Relaxed structures from a DFT study of Si on Al's site at the threading screw (c-type) dislocation in AlN (P63mc)

They can include metastable forms and reference structures, such as a clean host or a free molecule. Learned potentials proposed many of the starting structures, and made any amorphous part.

The defect in the dipole's cell (Al335N336Si, net moment 1 μB), relaxed in r2SCAN:
672
Lattice="17.0646 -18.8737 2.4891 20.2065 18.8737 -2.4891 0 0 9.9566" pbc="T T T"
N 26.647 11.681 -1.406
N 15.893 14.302 -1.376
N 17.392 11.661 -1.343
N 20.465 11.691 -1.202
N 23.557 11.691 -1.227
N 18.912 14.407 -1.079
Al 14.237 9.891 -1.048
N 22.007 14.402 -1.027
Al 26.672 9.88 -0.865
Al 15.806 7.224 -0.842
Al 25.117 7.188 -0.751
Al 17.36 9.879 -0.778
Al 15.81 12.539 -0.84
Al 18.906 7.186 -0.662
Al 20.457 9.885 -0.657
Al 23.563 9.885 -0.688
Al 25.12 12.577 -0.663
N 20.433 17.105 -0.74
Al 17.351 4.504 -0.575
Al 22.012 7.185 -0.633
Al 18.901 12.581 -0.618
Al 22.01 12.581 -0.562
Al 20.458 4.492 -0.489
Al 23.574 4.485 -0.546
Al 17.325 15.251 -0.475
Al 20.448 15.269 -0.354
N 34.342 1.795 -0.169
N 4.909 4.503 -0.096
Al 1.797 0.878 0.131
Al 4.895 0.881 0.111
N 7.977 4.613 0.096
Al 14.114 -0.921 0.189
Al 26.525 -0.943 0.19
Al 35.955 0.866 0.213
N 9.334 2.074 0.175
Al 7.94 0.928 0.258
N 31.121 1.751 0.306
N 32.838 4.497 0.291
Al 32.814 0.827 0.437
N 9.597 7.205 0.388
Al 15.766 -3.579 0.486
Al 6.453 3.595 0.489
N 11.154 9.89 0.516
N 11.066 -4.501 0.607
Al 29.658 -1.591 0.636
N 11.16 4.504 0.579
Al 11.066 1.503 0.67
N 29.731 4.506 0.716
N 12.713 7.207 0.741
Al 26.592 -6.371 0.844
Al 12.665 -3.524 0.824
Al 7.98 6.35 0.801
Al 28.058 -3.85 0.851
Al 9.45 3.774 0.88
N 28.196 7.191 0.892
N 14.265 9.903 0.854
N 31.453 -1.96 1.012
N 12.875 1.963 1.03
Al 31.319 3.557 1.01
N 26.638 9.875 1.035
N 7.979 -4.486 1.068
N 26.626 4.495 1.116
N 14.285 4.555 1.081
N 15.823 7.212 1.059
N 25.089 7.186 1.147
N 17.375 9.893 1.121
N 15.839 12.583 1.052
Al 11.133 -6.283 1.189
Al 29.741 -6.307 1.241
N 9.56 -1.736 1.235
N 28.192 1.786 1.173
Al 11.122 6.308 1.152
N 18.91 7.179 1.239
N 20.459 9.895 1.244
N 23.548 9.893 1.213
N 25.095 12.594 1.239
Al 9.576 -8.988 1.335
N 17.351 4.473 1.325
Al 29.785 6.291 1.31
N 22.002 7.181 1.269
Al 12.678 9.006 1.292
N 18.917 12.613 1.281
N 22.005 12.601 1.338
N 4.902 -4.477 1.363
N 20.45 4.469 1.413
N 23.548 4.472 1.356
Al 14.232 11.706 1.435
N 17.357 15.33 1.417
Al 31.359 -3.703 1.537
Al 9.565 -3.617 1.523
N 6.425 -1.776 1.544
N 25.091 1.774 1.521
Al 12.708 3.685 1.547
Al 28.225 8.982 1.479
N 20.453 15.302 1.542
Al 8.018 -6.3 1.564
N 15.773 1.748 1.562
N 18.884 1.766 1.646
N 21.994 1.767 1.644
Al 28.213 3.628 1.554
Al 14.241 6.348 1.557
Al 26.665 6.299 1.639
Al 15.792 9.013 1.601
N 3.342 -1.771 1.698
N 34.348 -1.758 1.718
Al 25.108 8.98 1.721
Al 26.655 11.65 1.677
Al 17.349 11.687 1.737
Al 15.736 14.406 1.698
Al 29.678 0.94 1.771
Al 17.339 6.298 1.795
Al 23.558 6.288 1.847
Al 18.9 8.985 1.789
Al 22.004 8.986 1.83
Al 6.467 -3.61 1.931
N 20.411 -0.927 1.948
Al 15.776 3.608 1.897
Al 25.112 3.602 1.928
Al 20.45 6.288 1.896
Al 20.449 11.688 1.875
Al 23.557 11.68 1.851
N 17.297 -0.931 1.972
N 23.49 -0.935 1.953
N 26.458 -0.914 2.037
N 1.788 0.919 2.031
N 4.896 0.928 2.017
Al 18.874 14.393 1.997
Al 22 14.376 2.05
Al 3.356 -3.604 2.099
N 14.092 -0.977 2.109
N 7.945 0.943 2.124
N 35.933 0.914 2.104
Al 18.888 3.599 2.053
Al 22.001 3.595 2.062
N 18.866 -3.615 2.239
N 21.977 -3.619 2.241
Al 7.875 -0.884 2.237
N 29.404 -0.825 2.249
Al 10.661 -0.705 2.212
Al 14.141 0.947 2.174
Al 26.609 0.907 2.163
Al 17.319 0.91 2.316
Al 20.436 0.907 2.336
Al 23.545 0.904 2.303
N 32.745 0.92 2.314
Al 20.424 17.064 2.319
N 18.86 -14.382 2.361
N 20.423 -6.302 2.421
N 15.75 -3.619 2.381
N 25.086 -3.626 2.365
Al 1.786 -0.916 2.418
Al 4.886 -0.913 2.359
N 10.978 1.01 2.437
N 6.47 3.621 2.395
N 15.735 -14.387 2.476
N 17.31 -11.696 2.537
N 20.421 -11.685 2.493
N 18.869 -8.996 2.521
N 21.975 -8.984 2.541
N 17.315 -6.303 2.487
N 23.538 -6.311 2.502
Al 32.65 -1.074 2.462
Al 35.914 -0.933 2.454
N 23.519 -11.651 2.6
N 15.765 -9.005 2.645
Al 18.861 -1.783 2.641
Al 21.956 -1.787 2.64
N 14.201 -11.683 2.728
N 25.096 -9.001 2.713
N 14.208 -6.339 2.695
N 26.639 -6.331 2.746
N 12.635 -3.68 2.729
N 28.162 -3.698 2.703
Al 27.948 -1.858 2.743
Al 15.738 -1.768 2.716
Al 24.998 -1.79 2.729
Al 3.346 1.777 2.703
N 9.553 3.702 2.74
N 8.025 6.33 2.701
Al 6.431 1.785 2.788
Al 17.315 -15.302 2.922
Al 20.419 -15.299 2.879
N 12.646 -8.992 2.905
Al 20.422 -4.483 2.888
Al 34.382 1.728 2.89
N 31.298 3.657 2.9
N 11.087 -11.679 3.032
Al 17.324 -4.481 2.956
Al 23.524 -4.492 2.952
Al 4.905 4.483 2.98
Al 14.214 -15.315 3.126
Al 18.874 -12.602 3.053
Al 21.969 -12.59 3.085
Al 20.424 -9.891 3.107
Al 18.878 -7.189 3.064
Al 21.972 -7.182 3.077
N 11.086 -6.302 3.09
N 29.767 -6.283 3.139
Al 9.492 1.857 3.051
N 11.162 6.285 3.053
Al 15.773 -12.605 3.172
Al 17.332 -9.903 3.157
Al 23.513 -9.873 3.211
N 9.539 -8.991 3.234
Al 15.789 -7.206 3.198
Al 25.067 -7.201 3.245
Al 14.241 -4.537 3.175
Al 26.605 -4.524 3.221
Al 7.976 4.527 3.227
N 29.747 6.295 3.212
N 12.716 8.986 3.193
Al 14.232 -9.892 3.348
Al 12.722 -1.956 3.311
Al 32.903 4.526 3.332
N 14.275 11.702 3.334
Al 12.677 -12.586 3.431
N 9.423 -3.724 3.392
N 31.369 -3.663 3.351
N 12.675 3.531 3.444
N 28.138 3.67 3.445
N 28.197 8.984 3.38
Al 26.636 -9.875 3.453
Al 12.681 -7.2 3.489
Al 28.19 -7.182 3.548
N 7.959 -6.331 3.464
Al 31.445 1.93 3.492
N 14.255 6.279 3.452
N 26.629 6.307 3.54
Al 9.569 7.201 3.458
N 15.814 8.987 3.5
Al 11.128 -9.893 3.647
N 25.09 8.984 3.621
Al 11.132 9.907 3.594
N 17.381 11.689 3.632
N 26.639 11.667 3.578
N 15.866 14.421 3.606
Al 11.101 -4.512 3.673
Al 29.784 -4.451 3.679
N 29.718 1.189 3.722
Al 11.079 4.505 3.676
N 17.354 6.271 3.694
N 23.545 6.271 3.749
N 18.914 8.976 3.688
N 22.004 8.981 3.732
N 6.428 -3.577 3.841
N 10.959 -1.369 3.802
N 15.792 3.565 3.788
N 25.091 3.568 3.837
Al 29.775 4.51 3.794
N 20.453 6.27 3.796
Al 12.669 7.203 3.829
N 20.461 11.697 3.777
N 23.554 11.695 3.752
Al 9.569 -7.208 3.85
Al 14.232 9.908 3.929
N 18.914 14.424 3.903
N 3.339 -3.574 3.998
N 26.601 0.866 4.034
N 18.893 3.572 3.951
N 21.995 3.568 3.961
Al 28.223 7.198 3.964
N 22.013 14.404 3.952
N 7.896 -0.868 4.083
Al 29.833 -0.726 4.079
N 14.134 0.868 4.088
Al 14.205 4.495 4.135
Al 15.782 7.201 4.134
Al 26.665 9.873 4.117
Al 15.802 12.599 4.101
Al 7.967 -4.595 4.185
Al 9.283 -2.054 4.213
N 17.316 0.876 4.209
N 20.437 0.877 4.236
N 23.542 0.872 4.205
Al 12.474 1.773 4.245
Al 28.05 1.968 4.191
Al 26.642 4.55 4.215
Al 25.103 7.202 4.229
Al 17.346 9.89 4.193
N 20.473 17.109 4.225
N 1.779 -0.883 4.315
N 4.873 -0.88 4.258
N 32.73 -0.809 4.341
Al 18.892 7.188 4.313
Al 22.002 7.189 4.346
Al 20.45 9.888 4.32
Al 23.558 9.89 4.291
Al 25.12 12.579 4.316
Al 4.9 -4.505 4.441
N 35.919 -0.888 4.351
Al 17.321 4.496 4.4
Al 23.555 4.492 4.435
Al 18.898 12.591 4.358
Al 22.009 12.583 4.417
N 18.894 -1.813 4.54
N 22.007 -1.813 4.541
Al 20.443 4.493 4.489
Al 17.353 15.292 4.49
N 15.807 -1.825 4.611
N 25.144 -1.81 4.629
N 3.368 1.804 4.603
Al 15.716 1.805 4.583
Al 25.105 1.798 4.63
Al 20.464 15.275 4.62
Al 6.427 -1.81 4.681
N 28.344 -1.757 4.669
Al 34.273 -1.774 4.736
N 6.508 1.806 4.688
Al 18.872 1.805 4.715
Al 21.996 1.801 4.721
N 17.306 -15.273 4.82
N 20.421 -15.267 4.779
N 20.441 -4.502 4.788
Al 3.338 -1.811 4.779
N 34.414 1.812 4.786
N 17.331 -4.51 4.855
N 23.568 -4.503 4.855
N 9.688 1.857 4.908
N 4.931 4.493 4.882
N 14.189 -15.287 5.018
N 18.873 -12.586 4.953
N 21.984 -12.573 4.987
N 20.433 -9.888 5.008
N 18.881 -7.2 4.964
N 21.994 -7.19 4.978
Al 17.351 -0.882 5.044
Al 20.447 -0.886 5.027
Al 23.561 -0.883 5.046
N 15.757 -12.59 5.072
N 17.326 -9.905 5.057
N 23.543 -9.874 5.11
N 15.786 -7.232 5.097
N 25.116 -7.193 5.142
N 14.266 -4.616 5.071
N 26.712 -4.481 5.113
N 12.914 -2.074 5.143
Al 26.739 -0.892 5.075
Al 1.81 0.878 5.107
Al 4.928 0.878 5.099
N 8.052 4.513 5.117
Al 17.299 -17.105 5.232
N 14.21 -9.886 5.247
Al 14.309 -0.926 5.215
Al 8.122 0.923 5.189
Al 35.975 0.871 5.177
N 32.899 4.593 5.23
N 12.655 -12.554 5.322
Al 18.891 -3.58 5.318
Al 21.996 -3.584 5.316
N 31.522 2.037 5.342
Al 18.87 -14.403 5.438
N 26.673 -9.88 5.352
N 12.65 -7.208 5.391
N 28.248 -7.178 5.445
Al 15.793 -3.595 5.447
Al 32.919 0.825 5.364
N 9.608 7.191 5.355
N 11.095 -9.892 5.547
Al 20.435 -6.28 5.5
Al 25.106 -3.582 5.453
Al 6.475 3.578 5.482
N 11.155 9.874 5.492
Al 15.769 -14.41 5.556
Al 17.331 -11.704 5.615
Al 20.425 -11.692 5.571
Al 18.882 -8.99 5.598
Al 21.977 -8.978 5.622
Al 17.341 -6.288 5.561
Al 23.539 -6.281 5.585
N 11.089 -4.504 5.572
N 29.862 -4.411 5.606
Al 11.186 -1.494 5.649
N 11.179 4.501 5.569
Al 23.514 -11.669 5.687
Al 15.797 -9.005 5.725
N 29.755 4.5 5.704
N 12.708 7.191 5.726
Al 14.24 -11.68 5.802
Al 25.086 -8.981 5.79
N 9.541 -7.202 5.751
Al 14.27 -6.347 5.789
Al 26.652 -6.278 5.813
Al 28.24 -3.496 5.771
Al 9.579 3.531 5.8
Al 8.018 6.293 5.771
N 14.266 9.882 5.829
Al 12.801 -3.768 5.857
Al 29.842 1.436 5.886
N 28.195 7.202 5.865
Al 12.682 -8.995 5.983
N 9.376 -1.959 6.024
N 28.058 1.924 6.026
Al 31.444 3.735 6.042
N 14.273 4.488 6.017
N 15.816 7.188 6.03
N 26.649 9.897 6.017
N 15.862 12.527 5.997
Al 11.132 -11.68 6.116
N 7.968 -4.552 6.089
N 26.624 4.533 6.118
Al 11.118 6.287 6.142
N 25.089 7.201 6.129
N 17.38 9.87 6.092
Al 11.132 -6.301 6.155
Al 29.758 -6.231 6.2
N 12.688 1.742 6.185
N 18.912 7.173 6.215
N 22.005 7.179 6.248
N 20.463 9.89 6.221
N 23.552 9.899 6.191
N 25.108 12.605 6.215
Al 9.577 -8.993 6.311
N 4.903 -4.472 6.341
N 17.352 4.475 6.303
N 23.556 4.464 6.336
Al 29.784 6.306 6.28
Al 12.679 8.99 6.27
N 18.925 12.599 6.259
N 22.013 12.602 6.316
N 20.456 4.467 6.391
Al 14.243 11.675 6.405
N 17.389 15.309 6.382
Al 9.545 -3.677 6.545
N 25.13 1.733 6.535
N 15.821 1.775 6.487
Al 12.685 3.623 6.475
Al 14.235 6.304 6.511
Al 28.231 8.994 6.458
N 20.474 15.302 6.518
Al 8.013 -6.342 6.566
Al 31.402 -3.516 6.562
N 6.479 -1.747 6.577
N 18.903 1.768 6.617
N 22.013 1.76 6.624
Al 28.197 3.663 6.586
Al 26.664 6.325 6.631
Al 15.792 8.991 6.573
N 3.368 -1.768 6.681
N 34.45 -1.671 6.702
Al 25.114 8.996 6.701
Al 17.367 11.649 6.714
Al 26.679 11.684 6.655
Al 15.853 14.261 6.711
Al 17.341 6.295 6.773
Al 23.564 6.286 6.825
Al 18.906 8.975 6.766
Al 22.011 8.985 6.808
Al 23.569 11.686 6.829
Al 6.476 -3.606 6.91
N 31.705 -1.658 6.917
N 17.348 -0.931 6.949
N 20.451 -0.928 6.926
N 23.574 -0.939 6.939
Al 15.783 3.612 6.874
Al 25.125 3.588 6.907
Al 20.455 6.285 6.874
Al 20.46 11.68 6.854
N 26.798 -1.02 7.009
N 1.818 0.923 7.009
N 4.94 0.929 6.995
Al 18.895 3.599 7.027
Al 22.009 3.591 7.041
Al 18.91 14.37 6.977
Al 22.02 14.375 7.029
N 17.311 -17.072 7.132
Al 3.365 -3.601 7.08
N 14.305 -0.938 7.079
Al 26.729 0.891 7.139
N 35.992 0.94 7.088
N 8.148 0.975 7.11
N 18.885 -3.615 7.218
N 21.997 -3.621 7.215
Al 8.113 -0.945 7.179
Al 11.571 0.732 7.167
Al 14.365 0.89 7.186
N 18.873 -14.384 7.339
N 25.111 -3.638 7.344
Al 4.932 -0.911 7.34
Al 30.317 -0.563 7.301
Al 17.358 0.911 7.289
Al 20.454 0.906 7.315
Al 23.57 0.9 7.292
N 32.957 0.878 7.264
Al 20.482 17.057 7.319
N 20.433 -6.304 7.4
N 15.775 -3.621 7.352
N 11.282 -0.985 7.401
Al 1.823 -0.912 7.394
Al 36.035 -0.892 7.442
N 6.491 3.615 7.379
N 15.759 -14.375 7.455
N 17.32 -11.691 7.515
N 20.432 -11.69 7.472
N 18.876 -8.996 7.499
N 21.985 -8.993 7.521
N 17.326 -6.305 7.462
N 23.546 -6.31 7.483
Si 33.101 -0.835 7.459
N 23.542 -11.682 7.583
N 15.774 -8.995 7.625
Al 18.895 -1.784 7.622
Al 22.001 -1.791 7.613
N 14.222 -11.652 7.702
N 25.101 -9.009 7.686
N 14.225 -6.325 7.689
N 26.656 -6.347 7.699
N 12.695 -3.693 7.716
N 28.226 -3.68 7.685
Al 15.814 -1.784 7.736
Al 25.13 -1.791 7.662
Al 3.376 1.779 7.678
Al 6.503 1.767 7.723
N 9.608 3.681 7.706
N 8.035 6.334 7.664
N 29.83 1.14 7.754
Al 17.328 -15.303 7.897
Al 20.433 -15.301 7.856
N 12.65 -8.982 7.883
Al 17.34 -4.486 7.93
Al 20.437 -4.484 7.866
Al 23.537 -4.488 7.937
Al 34.468 1.789 7.886
N 31.357 3.672 7.931
Al 18.881 -12.603 8.031
N 11.097 -11.665 8.018
Al 18.885 -7.189 8.042
Al 12.755 -1.845 8.014
Al 4.916 4.475 7.961
N 11.165 6.3 8.044
Al 14.23 -15.297 8.072
Al 15.783 -12.595 8.146
Al 21.98 -12.599 8.066
Al 17.337 -9.9 8.136
Al 20.43 -9.895 8.086
Al 21.979 -7.187 8.055
N 11.091 -6.276 8.056
N 29.776 -6.325 8.096
Al 26.626 -4.543 8.147
Al 23.525 -9.892 8.185
N 9.543 -8.972 8.213
Al 15.801 -7.2 8.185
Al 25.077 -7.207 8.212
Al 14.271 -4.519 8.201
Al 8.003 4.536 8.156
N 29.748 6.288 8.179
N 12.717 8.984 8.171
Al 14.241 -9.874 8.328
Al 28.15 -1.967 8.288
Al 9.518 1.959 8.297
N 12.826 3.726 8.346
N 14.276 11.673 8.31
Al 12.71 -12.537 8.411
Al 26.636 -9.892 8.427
N 31.431 -3.81 8.435
N 9.576 -3.52 8.444
Al 31.353 1.874 8.353
Al 32.937 4.527 8.358
N 14.295 6.33 8.412
Al 9.568 7.196 8.441
N 28.2 8.98 8.358
Al 12.685 -7.188 8.462
Al 28.189 -7.204 8.52
N 8 -6.272 8.461
N 28.208 3.558 8.48
N 26.651 6.277 8.528
N 15.828 8.993 8.475
Al 11.13 -9.878 8.628
Al 11.148 4.513 8.634
N 25.1 8.979 8.6
Al 11.124 9.881 8.573
Al 11.174 -4.493 8.669
Al 29.771 -4.549 8.66
N 17.368 6.277 8.676
N 23.556 6.265 8.725
N 18.924 8.969 8.668
N 22.01 8.978 8.709
Al 9.587 -7.187 8.841
N 6.46 -3.562 8.801
N 29.832 -1.344 8.799
N 11.282 1.38 8.771
N 15.823 3.577 8.784
N 25.109 3.553 8.802
Al 29.8 4.512 8.781
N 20.464 6.267 8.774
Al 12.684 7.209 8.797
N 18.913 3.571 8.927
N 22.009 3.566 8.94
Al 28.231 7.192 8.949
N 3.361 -3.573 8.978
N 26.726 0.822 9.047
N 14.343 0.871 9.034
Al 8.05 -4.486 9.142
Al 31.563 -2.056 9.075
N 8.119 -0.865 9.096
Al 14.284 4.597 9.133
N 4.934 -0.877 9.233
N 33.038 -0.852 9.19
N 17.368 0.876 9.189
N 20.457 0.876 9.214
N 23.569 0.868 9.187
Al 28.381 1.763 9.163
Al 12.96 2.058 9.173
Al 26.681 4.492 9.183
Al 9.782 -1.767 9.258
N 1.818 -0.882 9.293
N 36.004 -0.884 9.334
Al 4.933 -4.494 9.417
N 18.859 -1.812 9.522
N 21.965 -1.821 9.51
Al 6.537 -1.802 9.596
N 15.725 -1.809 9.638
N 25.039 -1.847 9.551
N 3.344 1.807 9.577
N 6.435 1.823 9.619
Al 15.818 1.81 9.622
Al 25.166 1.789 9.577
Al 18.905 1.807 9.701
Al 22.017 1.801 9.699
N 17.322 -15.263 9.799
N 20.434 -15.266 9.756
N 17.302 -4.502 9.833
N 20.42 -4.504 9.766
N 23.528 -4.519 9.836
Al 3.384 -1.809 9.752
Al 34.464 -1.841 9.794
N 18.875 -12.581 9.931
N 18.868 -7.196 9.943
N 12.541 -1.856 9.872
N 14.208 -15.263 9.98
N 15.762 -12.579 10.048
N 21.985 -12.582 9.966
N 17.318 -9.893 10.036
N 20.427 -9.89 9.986
N 21.977 -7.198 9.955
N 26.578 -4.657 10.04
Al 17.309 -0.88 10.034
Al 20.42 -0.888 10.004
Al 23.508 -0.895 10.006
N 23.53 -9.89 10.083
N 15.761 -7.201 10.082
N 25.075 -7.247 10.112
N 14.185 -4.516 10.093
N 27.896 -2.141 10.141
Al 17.34 -17.087 10.215
N 14.207 -9.879 10.227
N 12.665 -12.557 10.313
N 26.664 -9.894 10.33
Al 18.87 -3.58 10.296
Al 21.972 -3.587 10.296
Al 18.882 -14.396 10.417
N 12.635 -7.197 10.36
N 28.22 -7.219 10.427
Al 25.072 -3.613 10.414
Al 15.784 -14.394 10.528
Al 20.427 -11.693 10.549
N 11.094 -9.888 10.526
Al 17.327 -6.28 10.544
Al 20.423 -6.281 10.477
N 29.762 -4.54 10.548
Al 17.332 -11.695 10.593
Al 18.878 -8.987 10.577
Al 21.971 -8.983 10.597
Al 23.522 -6.296 10.556
Al 23.515 -11.679 10.657
Al 15.786 -8.987 10.705
N 9.543 -7.194 10.738
Al 14.244 -11.672 10.787
Al 25.067 -9.012 10.768
Al 14.228 -6.293 10.761
Al 12.679 -8.983 10.962
Al 11.132 -11.679 11.09
N 17.29 -17.069 12.116
